Relaxed structures from a DFT study of these cases:
- N in place of one Si atom in the top plane of the Si-terminated MnP-type RhSi(011) surface; axes b < a < c
- N in place of one Si atom 1.4 Å below the Si-terminated MnP-type RhSi(011) surface; axes b < a < c
- N in place of one Si atom 2.6 Å below the Si-terminated MnP-type RhSi(011) surface; axes b < a < c
- N in place of one Si atom 4.2 Å below the Si-terminated MnP-type RhSi(011) surface; axes b < a < c

They can include metastable forms, forms that only their symmetry keeps from distorting, and reference structures, such as a clean host or a free molecule. Many lattices were held, and may come from another functional. Learned potentials proposed many of the starting structures, and made any amorphous part.

A slab (1 N, 32 Rh and 31 Si atoms), relaxed in rev-vdW-DF2 with the first 20 atoms held:
64
Lattice="9.0261 0 0 -2.1576 8.7645 0 0 0 23.6" pbc="T T F"
Si 0.008 1.305 5.5
Si 6.682 4.062 5.5
Si 3.442 5.688 5.5
Si 1.09 8.444 5.5
Rh -0.078 3.615 6.226
Rh 4.418 3.594 6.226
Rh -1.174 7.976 6.226
Rh 3.356 7.998 6.226
Rh 2.271 1.739 6.491
Rh 6.801 1.761 6.491
Rh 1.209 6.143 6.491
Rh 5.705 6.121 6.491
Si 4.537 1.292 7.217
Si 2.185 4.05 7.217
Si -1.054 5.675 7.217
Si 5.619 8.432 7.217
Si 1.077 0.468 8.293
Si 7.751 3.225 8.293
Si 4.511 4.85 8.293
Si 2.159 7.607 8.293
Rh -0.104 7.123 9.033
Rh 5.506 2.737 9.067
Rh 1.019 2.767 9.064
Rh 4.463 7.145 9.056
Rh 3.356 0.87 9.262
Rh 7.901 0.924 9.279
Rh 2.303 5.305 9.286
Rh 6.774 5.271 9.274
Si 5.65 0.447 9.979
Si 3.269 3.192 10
Si 0.029 4.833 9.978
Si 6.693 7.581 10.032
Si -0.194 2.368 11.122
Si 5.599 4.032 11.106
Si 3.249 6.762 11.1
Si -0.012 8.372 11.089
Rh 2.106 1.909 11.769
Rh 6.563 1.923 11.833
Rh 0.958 6.283 11.809
Rh 5.504 6.335 11.871
Rh 4.424 0.032 11.958
Rh 7.855 4.441 12.029
Rh 3.351 4.497 12.05
Rh 8.956 0.101 12.066
Si 4.324 2.341 12.721
Si 1.11 3.965 12.737
Si -1.239 6.756 12.773
Si 4.504 8.401 12.83
Si 1.214 7.428 13.936
Si 1.012 1.529 14.046
Si 6.756 3.213 13.954
Si 4.251 5.804 14.006
Rh 3.309 0.953 14.398
N 1.192 3.27 14.427
Rh 6.622 5.55 14.495
Rh 7.683 1.008 14.566
Rh 1.961 5.263 14.628
Rh 4.535 3.511 14.687
Rh -1.072 7.999 14.771
Rh 3.394 7.879 14.901
Si 5.682 7.527 15.336
Si 5.431 1.461 15.366
Rh -0.451 3.755 15.358
Si -0.201 6.012 15.591

A slab (1 N, 32 Rh and 31 Si atoms), relaxed in rev-vdW-DF2 with the first 20 atoms held:
64
Lattice="9.0261 0 0 -2.1576 8.7645 0 0 0 23.6" pbc="T T F"
Si 0.008 1.305 5.5
Si 6.682 4.062 5.5
Si 3.442 5.688 5.5
Si 1.09 8.444 5.5
Rh -0.078 3.615 6.226
Rh 4.418 3.594 6.226
Rh -1.174 7.976 6.226
Rh 3.356 7.998 6.226
Rh 2.271 1.739 6.491
Rh 6.801 1.761 6.491
Rh 1.209 6.143 6.491
Rh 5.705 6.121 6.491
Si 4.537 1.292 7.217
Si 2.185 4.05 7.217
Si -1.054 5.675 7.217
Si 5.619 8.432 7.217
Si 1.077 0.468 8.293
Si 7.751 3.225 8.293
Si 4.511 4.85 8.293
Si 2.159 7.607 8.293
Rh 1.004 2.777 9.038
Rh -0.087 7.106 9.048
Rh 5.508 2.726 9.064
Rh 4.445 7.155 9.054
Rh 3.341 0.878 9.265
Rh 7.894 0.919 9.277
Rh 2.31 5.299 9.286
Rh 6.779 5.255 9.279
Si 5.622 0.448 10.014
Si 3.273 3.185 9.992
Si 0.039 4.83 10.003
Si 6.702 7.563 9.99
Si -0.204 2.38 11.093
Si 5.602 3.999 11.118
Si 3.242 6.757 11.112
Si 0.003 8.372 11.094
Rh 2.07 1.925 11.778
Rh 0.971 6.294 11.819
Rh 5.509 6.317 11.827
Rh 6.567 1.905 11.857
Rh 8.953 0.067 12.005
Rh 7.858 4.44 12.045
Rh 3.371 4.458 12.035
Rh 4.406 0.062 12.057
Si 4.312 2.352 12.821
Si 1.109 3.978 12.773
Si -1.249 6.748 12.833
Si 4.529 8.357 12.8
Si 0.983 1.34 13.867
Si 6.865 3.13 13.999
Si 4.43 5.749 13.968
Si 1.257 7.504 13.966
Rh 7.74 0.917 14.543
Rh 2.1 5.363 14.472
Rh 3.286 1.056 14.696
Rh 6.81 5.41 14.652
Rh 4.63 3.478 14.806
Rh 0.128 3.457 14.857
Rh -0.978 7.891 14.891
Rh 3.477 7.872 14.862
N 1.731 2.285 15.222
Si 5.746 7.417 15.335
Si 5.528 1.402 15.376
Si 0.009 5.772 15.433

A slab (1 N, 32 Rh and 31 Si atoms), relaxed in rev-vdW-DF2 with the first 20 atoms held:
64
Lattice="9.0261 0 0 -2.1576 8.7645 0 0 0 23.6" pbc="T T F"
Si 0.008 1.305 5.5
Si 6.682 4.062 5.5
Si 3.442 5.688 5.5
Si 1.09 8.444 5.5
Rh -0.078 3.615 6.226
Rh 4.418 3.594 6.226
Rh -1.174 7.976 6.226
Rh 3.356 7.998 6.226
Rh 2.271 1.739 6.491
Rh 6.801 1.761 6.491
Rh 1.209 6.143 6.491
Rh 5.705 6.121 6.491
Si 4.537 1.292 7.217
Si 2.185 4.05 7.217
Si -1.054 5.675 7.217
Si 5.619 8.432 7.217
Si 1.077 0.468 8.293
Si 7.751 3.225 8.293
Si 4.511 4.85 8.293
Si 2.159 7.607 8.293
Rh -0.097 7.119 9.046
Rh 5.502 2.735 9.056
Rh 1.02 2.765 9.065
Rh 4.461 7.149 9.058
Rh 3.348 0.878 9.285
Rh 7.903 0.922 9.278
Rh 2.303 5.304 9.277
Rh 6.779 5.265 9.276
Si 5.642 0.45 9.979
Si 3.263 3.194 10.011
Si 0.04 4.829 9.99
Si 6.7 7.58 10.017
Si -0.2 2.379 11.115
Si 5.575 4.026 11.099
Si 3.233 6.762 11.092
Si -0.018 8.403 11.096
Rh 6.551 1.916 11.814
Rh 0.952 6.303 11.794
Rh 5.496 6.334 11.844
Rh 2.067 1.951 11.854
Rh 4.405 0.05 11.977
Rh 7.833 4.44 12.004
Rh 8.962 0.09 12.056
Rh 3.332 4.495 12.057
Si 4.327 2.352 12.733
Si 1.067 3.992 12.83
Si -1.254 6.739 12.762
Si 4.506 8.396 12.784
Si 4.274 5.789 13.946
Si 1.16 7.489 13.928
Si 6.787 3.177 13.959
Si 0.954 1.554 14.056
Rh 3.258 1.027 14.431
Rh 7.66 0.995 14.535
Rh 1.985 5.377 14.546
Rh 6.665 5.511 14.518
Rh 4.565 3.51 14.69
Rh 3.394 7.904 14.828
Rh -1.097 8.004 14.754
Rh -0.03 3.554 14.884
Si 5.651 7.496 15.312
Si 5.434 1.459 15.376
Si -0.377 6.013 15.694
N 0.876 4.944 16.155

A slab (1 N, 32 Rh and 31 Si atoms), relaxed in rev-vdW-DF2 with the first 20 atoms held:
64
Lattice="9.0261 0 0 -2.1576 8.7645 0 0 0 23.6" pbc="T T F"
Si 0.008 1.305 5.5
Si 6.682 4.062 5.5
Si 3.442 5.688 5.5
Si 1.09 8.444 5.5
Rh -0.078 3.615 6.226
Rh 4.418 3.594 6.226
Rh -1.174 7.976 6.226
Rh 3.356 7.998 6.226
Rh 2.271 1.739 6.491
Rh 6.801 1.761 6.491
Rh 1.209 6.143 6.491
Rh 5.705 6.121 6.491
Si 4.537 1.292 7.217
Si 2.185 4.05 7.217
Si -1.054 5.675 7.217
Si 5.619 8.432 7.217
Si 1.077 0.468 8.293
Si 7.751 3.225 8.293
Si 4.511 4.85 8.293
Si 2.159 7.607 8.293
Rh 5.488 2.747 9.029
Rh 4.471 7.148 9.05
Rh 1.016 2.774 9.055
Rh -0.096 7.123 9.08
Rh 3.341 0.877 9.274
Rh 7.9 0.934 9.255
Rh 2.315 5.306 9.275
Rh 6.786 5.266 9.291
Si 5.647 0.445 9.95
Si 3.244 3.173 10.022
Si 0.047 4.823 9.975
Si 6.691 7.594 10.028
Si -0.16 2.37 11.135
Si 5.577 4.049 11.076
Si 3.255 6.771 11.104
Si -0.013 8.439 11.14
Rh 6.563 1.93 11.73
Rh 0.963 6.298 11.768
Rh 4.433 0.052 11.941
Rh 2.111 1.98 11.905
Rh 5.498 6.346 11.858
Rh 8.936 0.113 12.008
Rh 3.375 4.486 12.025
Rh 7.834 4.46 11.999
Si 4.378 2.342 12.709
Si 1.047 4.011 12.75
Si -1.246 6.809 12.786
Si 4.537 8.457 12.84
Si 6.695 3.105 13.868
Si 1.279 7.411 13.901
Si 4.331 5.767 13.988
Rh 3.479 0.909 14.428
Rh 2.049 5.23 14.538
Rh 6.701 5.476 14.49
Si 2.012 2.635 14.688
Rh 4.479 3.473 14.742
Rh 7.808 0.987 14.823
Rh -0.236 3.577 14.781
Rh -0.969 7.999 14.818
Rh 3.503 7.863 14.874
N 0.601 1.687 15.19
Si 5.761 7.432 15.288
Si 5.523 1.432 15.403
Si -0.104 5.86 15.359

A slab (1 N, 32 Rh and 31 Si atoms), relaxed in rev-vdW-DF2 with the first 20 atoms held:
64
Lattice="9.0261 0 0 -2.1576 8.7645 0 0 0 23.6" pbc="T T F"
Si 0.008 1.305 5.5
Si 6.682 4.062 5.5
Si 3.442 5.688 5.5
Si 1.09 8.444 5.5
Rh -0.078 3.615 6.226
Rh 4.418 3.594 6.226
Rh -1.174 7.976 6.226
Rh 3.356 7.998 6.226
Rh 2.271 1.739 6.491
Rh 6.801 1.761 6.491
Rh 1.209 6.143 6.491
Rh 5.705 6.121 6.491
Si 4.537 1.292 7.217
Si 2.185 4.05 7.217
Si -1.054 5.675 7.217
Si 5.619 8.432 7.217
Si 1.077 0.468 8.293
Si 7.751 3.225 8.293
Si 4.511 4.85 8.293
Si 2.159 7.607 8.293
Rh 5.489 2.747 9.031
Rh 4.47 7.148 9.05
Rh 1.014 2.775 9.051
Rh -0.096 7.122 9.08
Rh 3.343 0.875 9.267
Rh 7.898 0.933 9.256
Rh 2.314 5.307 9.273
Rh 6.787 5.265 9.293
Si 5.645 0.446 9.953
Si 3.245 3.173 10.016
Si 0.047 4.822 9.981
Si 6.691 7.593 10.026
Si -0.165 2.372 11.134
Si 5.577 4.052 11.079
Si 3.252 6.774 11.104
Si -0.011 8.433 11.139
Rh 6.557 1.933 11.731
Rh 0.965 6.295 11.775
Rh 4.432 0.054 11.947
Rh 2.115 1.976 11.865
Rh 5.496 6.348 11.856
Rh 8.935 0.115 12.004
Rh 3.371 4.49 12.021
Rh 7.837 4.457 12.004
Si 4.361 2.351 12.713
Si 1.064 3.992 12.752
Si -1.249 6.808 12.784
Si 4.538 8.461 12.833
Si 6.678 3.111 13.866
Si 1.267 7.428 13.9
Si 4.323 5.773 13.987
Rh 3.446 0.936 14.426
Rh 2.042 5.236 14.545
Rh 6.687 5.483 14.494
Rh -0.242 3.584 14.745
Rh 7.806 1.003 14.842
Si 2.023 2.678 14.846
Rh 4.47 3.482 14.757
Rh -0.976 8.002 14.809
Rh 3.491 7.88 14.861
N 0.588 1.727 15.245
Si -0.116 5.865 15.346
Si 5.751 7.444 15.287
Si 5.509 1.437 15.392

A slab (1 N, 32 Rh and 31 Si atoms), relaxed in rev-vdW-DF2 with the first 20 atoms held:
64
Lattice="9.0261 0 0 -2.1576 8.7645 0 0 0 23.6" pbc="T T F"
Si 0.008 1.305 5.5
Si 6.682 4.062 5.5
Si 3.442 5.688 5.5
Si 1.09 8.444 5.5
Rh -0.078 3.615 6.226
Rh 4.418 3.594 6.226
Rh -1.174 7.976 6.226
Rh 3.356 7.998 6.226
Rh 2.271 1.739 6.491
Rh 6.801 1.761 6.491
Rh 1.209 6.143 6.491
Rh 5.705 6.121 6.491
Si 4.537 1.292 7.217
Si 2.185 4.05 7.217
Si -1.054 5.675 7.217
Si 5.619 8.432 7.217
Si 1.077 0.468 8.293
Si 7.751 3.225 8.293
Si 4.511 4.85 8.293
Si 2.159 7.607 8.293
Rh 1.036 2.777 9.03
Rh 5.492 2.752 9.108
Rh -0.086 7.117 9.076
Rh 4.454 7.145 9.069
Rh 7.892 0.929 9.21
Rh 3.351 0.888 9.305
Rh 2.305 5.298 9.296
Rh 6.781 5.253 9.3
Si 5.633 0.433 9.989
Si 0.03 4.826 9.992
Si 6.707 7.591 10.009
Si 3.256 3.184 10.107
Si -0.086 2.308 11.038
Si 5.406 4.108 11.095
Si 3.178 6.773 11.101
Si 0.012 8.435 11.115
Rh 6.769 1.73 11.663
Rh 2.06 1.995 11.848
Rh 0.894 6.297 11.823
Rh 5.476 6.38 11.814
Rh 4.432 0.033 12.024
Rh 7.848 4.383 12.025
Rh 9.004 0.053 12.074
Rh 3.286 4.581 12.104
N 6.039 3.322 12.518
Si 1.074 4.024 12.812
Si -1.297 6.723 12.818
Si 4.53 8.388 12.76
Si 0.809 1.538 13.932
Si 1.095 7.622 13.931
Si 4.302 5.865 13.978
Si 6.57 3.3 14.202
Rh 7.557 1.082 14.483
Rh 3.124 1.165 14.455
Rh 1.998 5.44 14.555
Rh 6.638 5.595 14.672
Rh 3.321 8.003 14.739
Rh -0.15 3.637 14.775
Rh -1.158 8.059 14.791
Rh 4.321 3.685 14.928
Si 5.279 1.536 15.188
Si 2.121 3.146 15.322
Si 5.59 7.606 15.337
Si -0.163 5.963 15.39

A slab (1 N, 32 Rh and 31 Si atoms), relaxed in rev-vdW-DF2 with the first 20 atoms held:
64
Lattice="9.0261 0 0 -2.1576 8.7645 0 0 0 23.6" pbc="T T F"
Si 0.008 1.305 5.5
Si 6.682 4.062 5.5
Si 3.442 5.688 5.5
Si 1.09 8.444 5.5
Rh -0.078 3.615 6.226
Rh 4.418 3.594 6.226
Rh -1.174 7.976 6.226
Rh 3.356 7.998 6.226
Rh 2.271 1.739 6.491
Rh 6.801 1.761 6.491
Rh 1.209 6.143 6.491
Rh 5.705 6.121 6.491
Si 4.537 1.292 7.217
Si 2.185 4.05 7.217
Si -1.054 5.675 7.217
Si 5.619 8.432 7.217
Si 1.077 0.468 8.293
Si 7.751 3.225 8.293
Si 4.511 4.85 8.293
Si 2.159 7.607 8.293
Rh -0.095 7.112 9.039
Rh 4.45 7.16 9.04
Rh 5.498 2.728 9.084
Rh 1.016 2.762 9.055
Rh 3.347 0.875 9.257
Rh 7.886 0.926 9.275
Rh 2.311 5.303 9.282
Rh 6.783 5.252 9.274
Si 5.629 0.452 10.016
Si 3.285 3.191 9.987
Si 0.047 4.824 9.987
Si 6.706 7.581 9.992
Si -0.202 2.351 11.107
Si 3.26 6.789 11.096
Si -0.009 8.351 11.082
Si 5.584 3.98 11.177
Rh 2.135 1.96 11.755
Rh 0.982 6.313 11.813
Rh 5.55 6.336 11.777
Rh 6.591 1.917 11.859
Rh 3.339 4.569 11.948
Rh 7.907 4.413 12.01
Rh 4.415 0.074 12.062
Rh 8.997 0.087 12.064
Si 1.14 3.96 12.833
Si -1.23 6.702 12.839
N 3.727 1.742 12.936
Si 4.584 8.352 12.85
Rh 4.737 3.151 13.86
Si 4.574 5.621 13.915
Si 1.123 1.198 14.007
Si 7.128 2.912 13.984
Si 1.406 7.269 14.008
Rh 2.364 5.063 14.65
Rh 6.886 5.207 14.624
Rh 3.475 0.838 14.678
Rh 7.933 0.74 14.756
Rh 0.243 3.301 14.943
Rh -0.857 7.695 14.935
Rh 3.628 7.7 14.896
Si 5.717 1.297 15.292
Si 2.544 2.851 15.419
Si 0.127 5.606 15.365
Si 5.881 7.222 15.385

A slab (1 N, 32 Rh and 31 Si atoms), relaxed in rev-vdW-DF2 with the first 20 atoms held:
64
Lattice="9.0261 0 0 -2.1576 8.7645 0 0 0 23.6" pbc="T T F"
Si 0.008 1.305 5.5
Si 6.682 4.062 5.5
Si 3.442 5.688 5.5
Si 1.09 8.444 5.5
Rh -0.078 3.615 6.226
Rh 4.418 3.594 6.226
Rh -1.174 7.976 6.226
Rh 3.356 7.998 6.226
Rh 2.271 1.739 6.491
Rh 6.801 1.761 6.491
Rh 1.209 6.143 6.491
Rh 5.705 6.121 6.491
Si 4.537 1.292 7.217
Si 2.185 4.05 7.217
Si -1.054 5.675 7.217
Si 5.619 8.432 7.217
Si 1.077 0.468 8.293
Si 7.751 3.225 8.293
Si 4.511 4.85 8.293
Si 2.159 7.607 8.293
Rh 5.502 2.741 9.028
Rh -0.093 7.122 9.047
Rh 1.018 2.771 9.059
Rh 4.448 7.135 9.063
Rh 6.77 5.255 9.176
Rh 3.33 0.898 9.269
Rh 7.895 0.905 9.26
Rh 2.308 5.275 9.294
Si 5.617 0.446 9.954
Si -0.015 4.832 9.987
Si 6.678 7.528 9.989
Si 3.326 3.194 10.07
Si -0.271 2.415 11.047
N 4.898 3.458 11.112
Si 3.133 6.799 11.063
Si -0.075 8.456 11.079
Rh 6.527 1.928 11.734
Rh 1.979 2.01 11.815
Rh 0.863 6.361 11.776
Rh 5.366 6.379 11.82
Rh 4.357 0.092 11.97
Rh 8.866 0.129 11.981
Rh 7.828 4.424 12.034
Rh 3.187 4.599 12.066
Si 4.29 2.432 12.572
Si -1.362 6.764 12.726
Si 4.459 8.448 12.749
Si 0.993 4.09 12.809
Si 0.838 1.458 13.942
Si 6.728 3.155 13.863
Si 4.255 5.876 13.938
Si 1.093 7.551 13.918
Rh 3.184 1.116 14.434
Rh 6.606 5.473 14.48
Rh 7.61 0.985 14.561
Rh 4.437 3.594 14.598
Rh 2.006 5.376 14.613
Rh -0.106 3.555 14.815
Rh -1.175 7.964 14.753
Rh 3.313 7.964 14.757
Si 5.397 1.522 15.239
Si 2.19 3.1 15.286
Si -0.198 5.881 15.308
Si 5.589 7.494 15.304

A slab (1 N, 32 Rh and 31 Si atoms), relaxed in rev-vdW-DF2 with the first 20 atoms held:
64
Lattice="9.0261 0 0 -2.1576 8.7645 0 0 0 23.6" pbc="T T F"
Si 0.008 1.305 5.5
Si 6.682 4.062 5.5
Si 3.442 5.688 5.5
Si 1.09 8.444 5.5
Rh -0.078 3.615 6.226
Rh 4.418 3.594 6.226
Rh -1.174 7.976 6.226
Rh 3.356 7.998 6.226
Rh 2.271 1.739 6.491
Rh 6.801 1.761 6.491
Rh 1.209 6.143 6.491
Rh 5.705 6.121 6.491
Si 4.537 1.292 7.217
Si 2.185 4.05 7.217
Si -1.054 5.675 7.217
Si 5.619 8.432 7.217
Si 1.077 0.468 8.293
Si 7.751 3.225 8.293
Si 4.511 4.85 8.293
Si 2.159 7.607 8.293
Rh 5.472 2.703 9.017
Rh 1.039 2.779 9.047
Rh -0.1 7.126 9.053
Rh 4.439 7.143 9.057
Rh 7.894 0.918 9.221
Rh 6.764 5.254 9.183
Rh 3.329 0.886 9.28
Rh 2.285 5.314 9.291
Si 5.616 0.456 9.95
Si 3.339 3.221 10.026
Si -0.023 4.835 9.972
Si 6.664 7.534 9.987
Si -0.19 2.366 11.014
Si 3.134 6.81 11.084
Si -0.054 8.454 11.078
Rh 6.661 1.795 11.628
Rh 2.006 2.005 11.824
Rh 0.825 6.335 11.772
Rh 5.377 6.363 11.849
Rh 7.668 4.391 11.944
Rh 4.347 0.139 12.001
Rh 8.931 0.086 11.995
Rh 3.132 4.568 11.994
N 5.849 3.402 12.458
Si 4.239 2.597 12.748
Si 4.481 8.407 12.715
Si 0.944 4.08 12.753
Si -1.385 6.733 12.759
Si 0.786 1.525 13.913
Si 1.065 7.605 13.892
Si 4.238 5.863 13.951
Si 6.586 3.289 14.144
Rh 3.144 1.174 14.446
Rh 7.537 1.077 14.486
Rh 1.96 5.419 14.548
Rh 6.589 5.581 14.644
Rh 3.29 8.006 14.718
Rh -1.199 8.052 14.735
Rh -0.164 3.621 14.758
Rh 4.318 3.662 14.941
Si 5.315 1.522 15.308
Si 2.083 3.14 15.328
Si -0.206 5.958 15.335
Si 5.553 7.589 15.299
